Relaxed point defects in Mg3HgSe4 (I-42m)

Each is one defect in a periodic cell, named by the atoms that it adds and removes. Nearby atoms may have rearranged, and its site needn't be the most stable one. Unless it was free, the lattice is the bulk crystal's, which may come from another functional.

One Se vacancy (Hg6Mg18Se23, charge +2), relaxed in r2SCAN+rVV10:
47
Lattice="2.9892 -8.9677 -5.9773 2.9892 8.9677 -5.9773 8.9677 -2.9892 5.9773" pbc="T T T"
Mg 5.996 -3.051 -8.976
Se 4.446 -1.539 -7.587
Se 7.534 -4.451 -7.529
Se 4.458 4.42 -7.464
Se 10.389 -1.544 -7.441
Hg 5.946 -6.015 -6.106
Mg 8.946 -3.052 -5.956
Hg 5.623 -0.36 -5.613
Se 7.517 -7.475 -4.477
Se 4.502 -4.394 -4.497
Se 4.391 7.498 -4.463
Se 10.415 -4.447 -4.424
Se 7.557 -1.566 -4.399
Se 13.486 -1.588 -4.442
Se 10.499 1.494 -4.393
Se 4.413 1.581 -4.421
Se 7.473 4.507 -4.415
Mg 6.31 -9.329 -3.358
Mg 2.656 -5.628 -3.383
Mg 8.995 -6.002 -2.993
Mg 11.9 -2.969 -2.981
Mg 2.938 0.013 -2.997
Mg 8.967 0.027 -2.957
Mg 6.007 2.983 -2.971
Mg 5.98 -2.99 -2.937
Mg 11.99 2.998 -2.919
Mg 8.958 5.988 -2.909
Se 10.545 -7.432 -1.569
Se 7.424 -4.571 -1.568
Se 4.552 -1.379 -1.572
Se 1.39 1.429 -1.569
Se 10.476 -1.455 -1.531
Se 7.451 1.473 -1.544
Se 10.508 4.525 -1.538
Hg 9.039 -8.955 -0.066
Mg 11.967 -5.96 -0.057
Hg 3.024 -2.903 -0.087
Hg 8.962 -2.983 0.025
Mg 6.02 0.047 -0.02
Mg 11.91 -0.015 -0.014
Hg 8.985 2.997 0.021
Mg 6.359 -5.611 0.407
Se 10.516 -4.567 1.526
Se 7.365 -1.47 1.538
Se 10.508 1.43 1.536
Mg 8.949 -0.023 2.932
Mg 8.957 -2.992 5.953

One Mg vacancy (Hg6Mg17Se24, charge -2), relaxed in r2SCAN+rVV10:
47
Lattice="2.9892 -8.9677 -5.9773 2.9892 8.9677 -5.9773 8.9677 -2.9892 5.9773" pbc="T T T"
Mg 6.033 -2.953 -9.027
Mg 8.94 -0.059 -9.014
Mg 5.928 2.954 -9.018
Se 7.524 -4.433 -7.52
Se 4.422 -1.569 -7.527
Se 10.421 -1.536 -7.513
Se 7.534 1.55 -7.533
Se 4.448 4.436 -7.519
Hg 5.865 -6.101 -6.165
Mg 2.988 -3.02 -5.977
Mg 8.992 -3 -5.979
Hg 5.968 0.003 -6.024
Mg 2.989 3.013 -5.974
Mg 8.971 2.981 -5.974
Hg 12.072 -0.139 -5.838
Hg 5.841 6.08 -5.838
Se 7.497 -7.506 -4.45
Se 4.454 -4.462 -4.455
Se 13.619 -1.666 -4.477
Se 4.324 7.641 -4.482
Se 10.432 -4.453 -4.444
Se 7.523 -1.548 -4.439
Se 4.43 1.538 -4.431
Se 10.425 1.541 -4.44
Se 7.529 4.44 -4.449
Mg 8.98 -5.999 -3.005
Mg 5.954 -2.995 -2.994
Mg 12.003 -2.953 -3.041
Mg 8.966 0.014 -2.987
Mg 5.992 2.996 -2.992
Mg 2.941 0.035 -2.934
Mg 11.909 3.027 -2.934
Mg 9.005 5.926 -2.934
Se 10.493 -7.447 -1.532
Se 7.429 -4.537 -1.549
Se 4.517 -1.463 -1.533
Se 10.516 -1.449 -1.544
Se 1.313 1.317 -1.504
Se 7.419 1.442 -1.524
Se 10.64 4.659 -1.493
Hg 9.1 3.104 -0.154
Hg 8.966 -2.984 0.036
Mg 5.951 -0.002 0.009
Se 10.522 -4.551 1.542
Se 10.496 1.455 1.535
Se 7.409 -1.436 1.551
Mg 9.018 -0.032 3.032

One Mg vacancy (Hg6Mg17Se24, charge -1, atomic moments summing to 0.6 μB), relaxed in r2SCAN+rVV10:
47
Lattice="2.9892 -8.9677 -5.9773 2.9892 8.9677 -5.9773 8.9677 -2.9892 5.9773" pbc="T T T"
Mg 5.934 -2.987 -8.996
Se 7.505 -4.423 -7.544
Se 4.402 -1.568 -7.502
Se 10.415 -1.545 -7.52
Se 7.53 1.556 -7.503
Se 4.433 4.439 -7.525
Hg 5.871 -6.098 -6.158
Mg 8.972 -3.005 -5.979
Hg 5.965 -0.009 -5.999
Hg 12.066 -0.133 -5.9
Hg 5.877 6.076 -5.941
Se 7.513 -7.492 -4.468
Se 4.463 -4.467 -4.459
Se 10.428 -4.46 -4.46
Se 7.521 4.469 -4.451
Se 13.609 -1.658 -4.429
Se 7.521 -1.552 -4.439
Se 4.427 1.542 -4.432
Se 10.443 1.526 -4.447
Se 4.372 7.592 -4.408
Mg 5.989 -8.943 -3
Mg 2.987 -5.992 -3.014
Mg 8.985 -5.992 -3.005
Mg 5.963 -3.003 -2.998
Mg 11.971 -2.996 -3.02
Mg 2.938 0.035 -2.953
Mg 8.963 0.008 -2.994
Mg 5.983 3 -3.001
Mg 11.904 3.044 -2.942
Mg 9.02 5.942 -2.94
Se 7.436 -4.536 -1.552
Se 10.52 -1.444 -1.556
Se 10.498 -7.456 -1.534
Se 4.526 -1.446 -1.546
Se 1.318 1.301 -1.481
Se 7.427 1.458 -1.542
Se 10.645 4.674 -1.469
Hg 9.095 3.097 -0.152
Mg 5.998 -5.972 0.003
Mg 11.943 -6.02 0.018
Hg 8.978 -2.985 0.018
Mg 5.974 0.009 -0.002
Mg 11.952 0.012 0.005
Se 10.515 -4.548 1.543
Se 7.412 -1.443 1.537
Se 10.468 1.43 1.529
Mg 8.998 -0.059 3.033

One Hg vacancy (Hg5Mg18Se24, charge -2), relaxed in r2SCAN+rVV10:
47
Lattice="2.9892 -8.9677 -5.9773 2.9892 8.9677 -5.9773 8.9677 -2.9892 5.9773" pbc="T T T"
Mg 5.981 -0.005 -11.931
Mg 5.914 -2.925 -8.887
Mg 8.904 0.073 -8.908
Mg 6.05 2.927 -8.901
Se 7.548 -4.423 -7.533
Se 10.404 -1.551 -7.539
Se 4.426 4.417 -7.525
Se 4.523 -1.455 -7.421
Se 7.43 1.447 -7.437
Hg 5.972 -5.915 -5.985
Mg 3.059 -2.917 -6.028
Hg 11.936 -0.012 -5.975
Mg 8.889 2.914 -6.042
Hg 5.978 5.962 -5.985
Mg 8.904 -2.917 -5.919
Mg 3.064 2.923 -5.907
Se 7.437 -1.461 -4.527
Se 4.519 1.451 -4.519
Se 7.518 -7.527 -4.445
Se 4.412 -4.426 -4.418
Se 10.412 -4.407 -4.435
Se 13.498 -1.542 -4.431
Se 10.399 1.552 -4.434
Se 7.528 4.416 -4.432
Se 4.442 7.512 -4.428
Mg 6.049 -2.933 -3.063
Mg 8.914 -0.081 -3.06
Mg 5.903 2.927 -3.054
Mg 8.963 -5.967 -2.996
Mg 3.052 0.069 -3.049
Mg 11.959 2.979 -2.99
Mg 8.963 5.972 -2.996
Mg 12.024 -3.055 -2.914
Se 4.531 -1.456 -1.552
Se 10.531 -1.42 -1.554
Se 7.421 1.432 -1.557
Se 10.515 -7.408 -1.532
Se 7.397 -4.545 -1.538
Se 1.443 1.434 -1.535
Se 10.51 4.529 -1.532
Hg 9.014 -3.009 -0.054
Mg 5.974 -0.008 -0.012
Hg 8.934 2.957 0.021
Se 7.437 -1.451 1.534
Se 10.536 1.443 1.547
Se 10.518 -4.537 1.555
Mg 8.974 0.01 2.994

One Hg vacancy (Hg5Mg18Se24, charge -1, atomic moments summing to 0.6 μB), relaxed in r2SCAN+rVV10:
47
Lattice="2.9892 -8.9677 -5.9773 2.9892 8.9677 -5.9773 8.9677 -2.9892 5.9773" pbc="T T T"
Mg 5.988 -0.004 -11.946
Mg 5.926 -2.928 -8.912
Mg 8.916 0.049 -8.929
Mg 6.02 2.92 -8.91
Se 7.531 -4.434 -7.544
Se 10.419 -1.537 -7.544
Se 4.431 4.417 -7.529
Se 4.53 -1.451 -7.421
Se 7.44 1.438 -7.435
Hg 5.973 -5.934 -5.98
Mg 3.054 -2.927 -6.012
Mg 8.927 -2.934 -5.988
Mg 3.046 2.927 -5.96
Mg 8.899 2.928 -6.021
Hg 5.968 5.961 -5.979
Se 7.472 -1.491 -4.485
Se 4.504 1.464 -4.491
Se 7.514 -7.522 -4.438
Se 4.407 -4.447 -4.418
Se 10.404 -4.391 -4.429
Se 13.5 -1.546 -4.443
Se 10.409 1.556 -4.443
Se 7.528 4.424 -4.436
Se 4.439 7.515 -4.435
Mg 8.959 -5.968 -2.995
Mg 5.983 -2.95 -3.035
Mg 3.028 0.033 -3.024
Mg 8.94 -0.022 -3.027
Mg 5.946 2.945 -3.034
Mg 11.959 2.982 -2.989
Mg 12.026 -3.032 -2.927
Se 7.384 -4.538 -1.556
Se 10.51 -1.443 -1.56
Se 10.524 -7.397 -1.54
Se 4.523 -1.449 -1.536
Se 1.45 1.442 -1.542
Se 7.42 1.439 -1.536
Se 10.51 4.529 -1.533
Hg 8.966 -8.968 -0.002
Hg 8.99 -3.018 -0.032
Mg 5.971 -0.007 0.004
Hg 8.948 2.975 0.021
Se 10.515 -4.54 1.548
Se 7.436 -1.451 1.535
Se 10.542 1.432 1.539
Mg 5.982 -2.997 2.979
Mg 8.972 0.006 2.991

One interstitial Se atom (Hg6Mg18Se25, charge -2), loosely relaxed in r2SCAN+rVV10:
49
Lattice="2.9892 -8.9677 -5.9773 2.9892 8.9677 -5.9773 8.9677 -2.9892 5.9773" pbc="T T T"
Mg 5.604 -2.96 -9.061
Se 7.302 -4.391 -7.699
Se 10.221 -1.608 -7.623
Se 7.678 1.722 -7.584
Se 4.53 4.415 -7.642
Se 4.821 -1.25 -7.165
Mg 3.188 2.774 -6.22
Mg 8.616 -2.886 -6.148
Hg 6.024 -6.035 -6.038
Hg 5.902 5.998 -5.946
Hg 6.293 0.305 -5.808
Hg 11.65 -0.376 -5.688
Se 10.147 -4.287 -4.778
Se 4.442 -4.442 -4.537
Se 7.56 4.473 -4.472
Se 4.329 7.527 -4.463
Se 7.565 -7.491 -4.426
Se 4.488 1.626 -4.356
Se 13.47 -1.774 -4.305
Se 7.549 -1.512 -4.292
Se 10.309 1.538 -4.294
Mg 5.935 -8.932 -3.067
Mg 3.015 -6.023 -3.126
Mg 9.248 -6.045 -2.951
Mg 11.972 -3.426 -2.972
Mg 5.966 -3.045 -2.999
Mg 2.986 0.016 -3.045
Mg 5.993 3.099 -2.954
Se 11.925 -6.043 -2.787
Mg 8.988 -0.043 -2.818
Se 7.547 -4.53 -1.584
Se 10.602 -1.648 -1.649
Se 4.499 -1.468 -1.558
Se 1.397 1.495 -1.639
Se 10.514 4.553 -1.61
Se 7.346 1.442 -1.544
Se 10.119 -7.837 -1.147
Mg 11.965 -6.01 -0.209
Mg 6.117 -5.916 0.009
Hg 8.97 -2.916 0.044
Mg 5.936 -0.008 -0.011
Hg 8.923 3.004 0.03
Se 10.663 1.225 1.118
Se 10.552 -4.562 1.475
Se 7.44 -1.358 1.566
Mg 8.996 -5.976 2.952
Mg 5.973 -2.926 2.989
Mg 8.934 0.29 2.994
Mg 8.935 -2.947 5.897

One interstitial Se atom (Hg6Mg18Se25, charge -1, atomic moments summing to 0.7 μB), relaxed in r2SCAN+rVV10:
49
Lattice="2.9892 -8.9677 -5.9773 2.9892 8.9677 -5.9773 8.9677 -2.9892 5.9773" pbc="T T T"
Mg 5.823 -2.96 -9.052
Se 7.378 -4.435 -7.662
Se 10.215 -1.668 -7.552
Se 7.7 1.688 -7.581
Se 4.51 4.443 -7.577
Se 4.844 -1.275 -7.361
Hg 5.918 -6.028 -6.115
Mg 8.703 -2.99 -6.072
Mg 3.093 2.922 -6.109
Mg 3.332 -2.698 -5.813
Hg 6.294 0.288 -5.845
Hg 11.761 -0.314 -5.629
Se 10.268 -4.38 -4.674
Se 7.466 -7.478 -4.582
Se 7.591 4.489 -4.47
Se 4.401 7.561 -4.483
Se 4.476 -4.466 -4.427
Se 4.469 1.615 -4.406
Se 13.481 -1.746 -4.297
Se 7.534 -1.545 -4.334
Se 10.393 1.556 -4.336
Mg 9.058 -6.041 -3.061
Mg 6.023 -8.949 -3.047
Mg 2.998 -6.021 -3.033
Mg 2.974 0.087 -2.981
Mg 6.017 3.082 -3.009
Mg 11.918 -3.403 -2.926
Mg 5.99 -3.034 -2.935
Mg 9.013 -0.046 -2.905
Se 11.549 -6.275 -2.114
Se 9.605 -8.312 -1.9
Se 1.305 1.516 -1.659
Se 7.535 -4.567 -1.595
Se 10.641 -1.557 -1.64
Se 4.512 -1.429 -1.584
Se 7.404 1.451 -1.602
Se 10.509 4.585 -1.622
Hg 9.012 -2.955 -0.075
Mg 5.968 0.015 -0.055
Hg 8.936 3.041 -0.068
Mg 6.108 -5.917 0.011
Hg 2.986 -2.947 0.021
Se 10.577 1.415 1.283
Se 7.485 -1.432 1.405
Se 10.55 -4.485 1.552
Mg 8.906 0.212 2.904
Mg 9.021 -5.949 2.99
Mg 5.994 -2.852 2.962
Mg 8.939 -2.953 5.917

One interstitial Mg atom (Hg6Mg19Se24, charge +2), relaxed in r2SCAN+rVV10:
49
Lattice="2.9892 -8.9677 -5.9773 2.9892 8.9677 -5.9773 8.9677 -2.9892 5.9773" pbc="T T T"
Mg 6.017 -0.01 -11.907
Mg 6.163 -3.003 -8.931
Se 10.429 -1.565 -7.55
Se 4.444 -1.547 -7.56
Se 7.521 1.556 -7.562
Se 7.556 -4.495 -7.46
Se 4.42 4.455 -7.495
Hg 5.932 -5.995 -5.95
Mg 8.977 -2.982 -6.018
Mg 3.003 2.997 -5.997
Mg 2.996 -2.981 -5.894
Hg 11.756 -0.145 -5.813
Hg 6.164 0.201 -5.801
Se 7.553 -1.57 -4.454
Se 13.548 -1.487 -4.455
Se 7.503 -7.533 -4.446
Se 4.451 -4.42 -4.424
Se 10.463 -4.432 -4.405
Se 4.383 1.541 -4.432
Se 10.393 1.594 -4.438
Se 7.507 4.404 -4.427
Se 4.48 7.507 -4.443
Mg 11.968 -5.967 -3.105
Mg 5.985 -8.973 -2.998
Mg 8.808 -5.966 -2.979
Mg 2.984 -5.91 -2.969
Mg 5.972 -2.962 -2.989
Mg 11.991 -2.8 -2.95
Mg 2.988 -0.036 -2.969
Mg 8.97 0.007 -3.01
Mg 5.954 2.979 -3.005
Se 10.521 -7.402 -1.589
Se 7.357 1.379 -1.571
Se 10.568 4.585 -1.563
Se 7.385 -4.497 -1.529
Se 4.547 -1.44 -1.543
Se 10.476 -1.395 -1.511
Se 1.469 1.399 -1.512
Hg 8.961 2.981 -0.355
Mg 5.949 -5.957 -0.023
Hg 3.042 -2.997 -0.022
Hg 8.967 -3.016 -0.006
Mg 5.95 -0.03 0.037
Se 10.507 -4.521 1.539
Se 7.418 -1.476 1.519
Se 10.487 1.468 1.58
Mg 5.982 -3.014 2.943
Mg 8.998 -5.976 2.981
Mg 8.958 -0.17 3.016

One interstitial Hg atom (Hg7Mg18Se24, charge +2), loosely relaxed in r2SCAN+rVV10:
49
Lattice="2.9892 -8.9677 -5.9773 2.9892 8.9677 -5.9773 8.9677 -2.9892 5.9773" pbc="T T T"
Mg 6.002 -0.02 -11.69
Mg 8.967 0.01 -8.879
Mg 5.971 3.018 -8.896
Mg 6.142 -3.034 -8.756
Se 4.42 -1.581 -7.556
Se 10.454 -1.534 -7.474
Se 7.506 1.557 -7.466
Se 4.445 4.5 -7.471
Se 7.573 -4.615 -7.41
Mg 8.978 -3.022 -6.071
Mg 3.015 -2.993 -5.954
Hg 5.972 -0.017 -6.002
Hg 5.897 -6.028 -5.85
Hg 11.953 0.018 -5.919
Mg 8.914 2.992 -5.898
Se 7.477 -1.665 -4.538
Se 4.316 1.479 -4.532
Hg 12 -5.987 -4.431
Se 4.406 -4.429 -4.386
Se 10.398 1.569 -4.37
Se 7.514 -7.511 -4.337
Se 13.465 -1.512 -4.342
Se 7.511 4.446 -4.336
Se 4.48 7.451 -4.311
Se 10.256 -4.284 -4.186
Mg 8.931 -0.138 -3.161
Mg 5.811 2.955 -3.151
Mg 5.963 -2.995 -2.963
Mg 2.981 -0.015 -2.938
Mg 8.83 -5.989 -2.795
Mg 11.951 -2.849 -2.81
Se 7.203 1.237 -1.77
Se 10.652 4.697 -1.63
Se 10.513 -7.418 -1.502
Se 4.572 -1.413 -1.507
Se 10.39 -1.365 -1.499
Hg 8.887 2.988 -1.466
Se 7.333 -4.498 -1.428
Se 1.437 1.305 -1.383
Mg 11.953 0.007 -0.093
Hg 8.958 -3.018 0.039
Hg 3.042 -2.943 0.013
Mg 5.918 0.002 0.132
Se 10.561 -4.505 1.517
Se 7.492 -1.364 1.547
Se 10.7 1.236 1.824
Mg 9.078 -5.968 2.925
Mg 5.985 -2.849 2.918
Mg 8.958 -0.146 3.215

One interstitial Hg atom (Hg7Mg18Se24, charge +1, atomic moments summing to 0.6 μB), relaxed in r2SCAN+rVV10:
49
Lattice="2.9892 -8.9677 -5.9773 2.9892 8.9677 -5.9773 8.9677 -2.9892 5.9773" pbc="T T T"
Mg 5.96 -0.074 -11.78
Mg 8.962 -0.015 -8.903
Mg 5.965 2.985 -8.92
Mg 6.169 -3.03 -8.718
Se 4.444 -1.565 -7.54
Se 10.44 -1.567 -7.484
Se 7.503 1.534 -7.484
Se 4.42 4.478 -7.512
Se 7.638 -4.584 -7.363
Mg 3.035 -3.004 -5.98
Mg 9.041 -3.039 -5.965
Hg 5.937 -6.02 -5.871
Hg 5.972 -0.006 -5.939
Hg 11.967 -0.017 -5.943
Mg 8.884 2.969 -5.892
Hg 12.029 -5.939 -4.477
Se 7.473 -1.664 -4.522
Se 4.317 1.502 -4.53
Se 4.408 -4.443 -4.391
Se 13.463 -1.56 -4.361
Se 10.403 1.536 -4.415
Se 7.475 4.458 -4.382
Se 7.529 -7.531 -4.344
Se 4.452 7.447 -4.337
Se 10.177 -4.195 -3.997
Mg 8.943 -0.136 -3.155
Mg 5.816 2.977 -3.14
Mg 5.954 -3.001 -2.957
Mg 2.963 -0.003 -2.963
Mg 8.82 -5.998 -2.777
Mg 11.949 -2.828 -2.754
Se 7.177 1.214 -1.88
Se 10.7 4.739 -1.787
Se 10.517 -7.438 -1.504
Se 4.536 -1.42 -1.529
Se 7.301 -4.512 -1.404
Se 10.404 -1.306 -1.449
Se 1.452 1.312 -1.369
Hg 8.908 2.971 -1.241
Hg 3.004 -2.951 -0.023
Hg 8.939 -2.993 0.026
Mg 5.933 0.04 0.038
Mg 11.93 0.081 -0.015
Se 10.572 -4.508 1.472
Se 7.464 -1.33 1.516
Se 10.784 1.186 1.976
Mg 9.067 -5.977 2.87
Mg 5.969 -2.86 2.873
Mg 8.968 -0.156 3.198

Se in place of one Mg atom (Hg6Mg17Se25, charge +2), relaxed in r2SCAN+rVV10:
48
Lattice="2.9892 -8.9677 -5.9773 2.9892 8.9677 -5.9773 8.9677 -2.9892 5.9773" pbc="T T T"
Se 5.977 -0.003 -11.95
Mg 5.905 -2.991 -8.955
Se 7.518 -4.399 -7.565
Se 10.369 -1.537 -7.572
Se 4.435 -1.522 -7.52
Se 7.503 1.53 -7.507
Se 4.421 4.367 -7.534
Mg 8.945 -2.963 -5.999
Mg 2.984 -2.947 -5.97
Mg 2.995 2.931 -5.965
Mg 8.96 2.983 -5.967
Hg 5.963 0.001 -5.93
Hg 6.145 -5.789 -5.798
Se 13.419 -1.473 -4.558
Se 10.382 -4.412 -4.456
Se 4.488 7.417 -4.53
Se 7.549 -7.535 -4.434
Se 4.409 -4.395 -4.419
Se 7.528 -1.543 -4.441
Se 4.417 1.534 -4.388
Se 10.41 1.586 -4.38
Se 7.555 4.418 -4.376
Mg 5.948 -8.92 -3.012
Mg 3.033 -5.995 -2.997
Mg 8.959 -5.953 -2.985
Mg 5.997 -2.973 -2.988
Mg 11.953 -3.035 -3.003
Mg 2.997 -0.051 -2.988
Mg 8.979 -0.028 -2.994
Mg 5.97 2.976 -2.974
Se 10.53 -7.384 -1.555
Se 10.552 -1.452 -1.584
Se 7.429 1.422 -1.559
Se 7.394 -4.552 -1.545
Se 4.556 -1.437 -1.534
Se 1.5 1.497 -1.448
Se 10.458 4.472 -1.443
Hg 8.756 -8.756 -0.199
Hg 3.182 -3.203 -0.184
Hg 8.984 -3.008 -0.099
Mg 6.01 -0.016 0.013
Hg 8.803 2.786 0.204
Se 10.495 -4.506 1.54
Se 7.467 -1.475 1.52
Se 10.53 1.367 1.58
Mg 9.042 -5.975 2.991
Mg 5.994 -2.928 2.972
Mg 8.911 -0.019 2.999

Se in place of one Mg atom (Hg6Mg17Se25, charge -2), loosely relaxed in r2SCAN+rVV10:
48
Lattice="2.9892 -8.9677 -5.9773 2.9892 8.9677 -5.9773 8.9677 -2.9892 5.9773" pbc="T T T"
Se 6.526 -0.61 -10.391
Mg 5.922 -2.777 -9.054
Mg 8.745 -0.019 -9.082
Mg 5.941 2.919 -9.012
Se 4.334 4.383 -7.656
Se 7.403 -4.362 -7.478
Se 10.364 -1.449 -7.519
Se 7.515 1.599 -7.465
Se 4.295 -1.549 -7.419
Hg 5.858 -6.089 -6.21
Mg 8.97 -2.958 -5.999
Hg 5.904 0.043 -6.029
Hg 11.988 -0.136 -5.914
Se 7.409 -7.523 -4.454
Se 7.525 -1.483 -4.48
Se 7.646 4.35 -4.477
Se 4.411 -4.485 -4.445
Se 10.369 -4.431 -4.443
Se 13.462 -1.618 -4.38
Se 10.445 1.528 -4.409
Se 4.394 1.632 -4.442
Se 5.306 6.608 -4.231
Mg 6.011 -3.02 -3.114
Mg 8.939 -6.021 -3.04
Mg 2.887 0.114 -3.008
Mg 8.892 0.085 -2.974
Mg 5.922 3.137 -3.009
Mg 8.92 6.001 -2.971
Mg 11.877 -2.964 -2.949
Mg 11.818 3.119 -2.938
Se 4.637 -1.349 -1.747
Se 7.426 -4.526 -1.583
Se 10.459 -7.435 -1.54
Se 10.436 -1.372 -1.51
Se 1.27 1.347 -1.54
Se 7.325 1.526 -1.539
Se 10.55 4.745 -1.509
Hg 3.216 -3.167 -0.546
Hg 9.028 3.161 -0.195
Mg 6.077 -6.03 -0.004
Hg 8.903 -2.945 0.023
Mg 5.913 0.05 0.01
Mg 11.897 0.098 0.035
Mg 11.866 -6.034 0.068
Se 7.365 -1.382 1.534
Se 10.441 1.558 1.526
Se 10.451 -4.511 1.553
Mg 8.995 0.019 3.005

Se in place of one Mg atom (Hg6Mg17Se25, charge +1, atomic moments summing to 0.6 μB), relaxed in r2SCAN+rVV10:
48
Lattice="2.9892 -8.9677 -5.9773 2.9892 8.9677 -5.9773 8.9677 -2.9892 5.9773" pbc="T T T"
Mg 5.895 -3.027 -8.976
Se 7.55 -4.385 -7.578
Se 10.389 -1.558 -7.551
Se 4.425 -1.541 -7.534
Se 7.505 1.534 -7.529
Se 4.389 4.374 -7.522
Mg 2.989 -2.974 -5.975
Mg 8.966 -2.977 -5.974
Hg 5.962 0 -5.974
Mg 8.961 2.973 -5.978
Hg 6.111 -5.836 -5.92
Se 3.288 -8.664 -5.646
Se 10.398 -4.46 -4.477
Se 7.511 -7.53 -4.437
Se 4.427 -4.423 -4.437
Se 7.512 -1.549 -4.45
Se 13.365 -1.419 -4.447
Se 4.41 1.513 -4.411
Se 10.386 1.562 -4.391
Se 7.543 4.391 -4.395
Se 4.537 7.371 -4.449
Mg 5.966 -8.959 -2.991
Mg 3.004 -5.967 -2.983
Mg 8.957 -5.967 -3.007
Mg 5.989 -2.99 -2.993
Mg 11.912 -3.049 -3.004
Mg 2.993 -0.08 -3.005
Mg 8.943 -0.025 -2.983
Mg 5.968 2.946 -2.981
Mg 11.964 2.999 -2.965
Mg 8.987 5.964 -2.967
Se 10.51 -7.395 -1.551
Se 10.517 -1.462 -1.568
Se 1.541 1.548 -1.567
Se 7.403 -4.557 -1.548
Se 4.544 -1.459 -1.531
Se 7.406 1.412 -1.531
Se 10.524 4.528 -1.5
Hg 8.786 -8.809 -0.154
Hg 3.125 -3.196 -0.148
Hg 8.967 -3.005 -0.047
Mg 11.929 -0.052 0.027
Mg 5.978 -0.016 0.027
Hg 8.975 2.962 -0.037
Se 10.489 -4.55 1.533
Se 7.414 -1.49 1.532
Se 10.474 1.392 1.543
Mg 8.882 -0.004 2.963

Se in place of one Mg atom (Hg6Mg17Se25, charge -1, atomic moments summing to 0.6 μB), loosely relaxed in r2SCAN+rVV10:
48
Lattice="2.9892 -8.9677 -5.9773 2.9892 8.9677 -5.9773 8.9677 -2.9892 5.9773" pbc="T T T"
Se 6.246 -0.47 -10.591
Mg 5.87 -2.873 -9.055
Mg 5.94 2.952 -9.034
Se 4.415 4.406 -7.56
Se 7.41 -4.378 -7.502
Se 4.335 -1.526 -7.472
Se 10.386 -1.495 -7.525
Se 7.498 1.535 -7.537
Hg 5.845 -6.072 -6.207
Mg 8.95 -2.972 -6.005
Hg 5.91 0.026 -5.986
Se 7.445 -7.498 -4.487
Se 4.425 -4.466 -4.461
Se 10.373 -4.434 -4.469
Se 7.533 -1.489 -4.474
Se 13.331 -1.481 -4.397
Se 4.4 1.597 -4.426
Se 10.42 1.588 -4.382
Se 7.64 4.362 -4.414
Se 5.054 6.831 -4.271
Mg 5.896 -8.973 -3.105
Mg 6.009 -3.005 -3.099
Mg 8.935 -5.991 -3.047
Mg 11.86 -2.967 -2.975
Mg 2.895 0.077 -2.984
Mg 8.917 0.062 -2.973
Mg 5.908 3.082 -2.979
Mg 11.916 3.091 -2.914
Mg 9.011 5.992 -2.909
Se 4.618 -1.38 -1.679
Se 10.486 -7.402 -1.575
Se 7.405 -4.534 -1.576
Se 10.446 -1.392 -1.512
Se 1.283 1.33 -1.521
Se 7.349 1.501 -1.544
Se 10.624 4.684 -1.423
Hg 3.378 -3.272 -0.398
Hg 9.007 3.11 -0.172
Hg 8.917 -8.921 -0.025
Mg 6.025 -6.038 -0.032
Mg 11.905 -6.008 0.036
Hg 8.916 -2.97 0.008
Mg 5.951 0.032 0.021
Mg 11.913 0.053 0.03
Se 10.478 -4.52 1.539
Se 7.382 -1.42 1.543
Se 10.431 1.496 1.511
Mg 8.99 -0.019 3.009

Mg in place of one Se atom (Hg6Mg19Se23, charge +2), relaxed in r2SCAN+rVV10:
48
Lattice="2.9892 -8.9677 -5.9773 2.9892 8.9677 -5.9773 8.9677 -2.9892 5.9773" pbc="T T T"
Mg 5.882 -3.141 -8.918
Mg 6.072 0.087 -8.714
Se 7.516 -4.425 -7.469
Se 4.505 -1.472 -7.512
Se 10.5 -1.633 -7.354
Se 4.343 4.491 -7.391
Hg 6.801 0.807 -6.225
Hg 5.943 -6.012 -6.058
Mg 8.868 -2.971 -5.853
Mg 3.073 -2.905 -5.943
Mg 2.981 2.876 -5.888
Mg 8.964 3.001 -5.815
Se 7.44 -1.404 -4.5
Se 4.567 1.458 -4.534
Se 7.509 -7.483 -4.403
Se 10.346 -4.468 -4.42
Se 4.502 -4.404 -4.428
Se 13.541 -1.574 -4.337
Se 10.409 1.514 -4.337
Se 7.464 4.416 -4.336
Se 4.408 7.537 -4.32
Mg 6.393 -9.331 -3.191
Mg 2.652 -5.544 -3.238
Mg 3.039 0.016 -3.096
Mg 6.02 -2.884 -2.996
Mg 8.952 -5.967 -2.922
Mg 11.811 -3.063 -2.933
Mg 8.925 -0.094 -2.93
Mg 5.86 2.929 -2.941
Mg 11.932 3.062 -2.929
Mg 9.017 5.921 -2.92
Se 1.467 1.398 -1.584
Se 10.613 -7.375 -1.532
Se 7.284 -4.605 -1.524
Se 10.463 -1.498 -1.471
Se 4.549 -1.363 -1.527
Se 7.413 1.444 -1.547
Se 10.489 4.503 -1.437
Hg 8.829 -8.657 -0.189
Hg 3.283 -3.158 -0.206
Hg 8.879 -3.063 0.006
Mg 0.035 0.001 -0.049
Mg 6.017 0.054 0.045
Hg 8.895 2.929 0.047
Se 10.494 -4.559 1.545
Se 10.468 1.376 1.533
Se 7.365 -1.486 1.566
Mg 8.948 -0.066 2.974
